Relaxed crystal structures

AlBO3 (P21/c), relaxed in r2SCAN:
{"group": "P2_1/c", "cell": {"a": 4.915, "b": 4.709, "c": 8.062, "beta": 94.61}, "sites": [["Al", "4e", 0.3871, 0.8353, 0.3685], ["B", "4e", 0.1706, 0.1182, 0.0508], ["O", "4e", 0.1154, 0.9076, 0.9053], ["O", "4e", 0.2809, 0.3862, 0.0088], ["O", "4e", 0.3774, 1.0141, 0.1756]]}
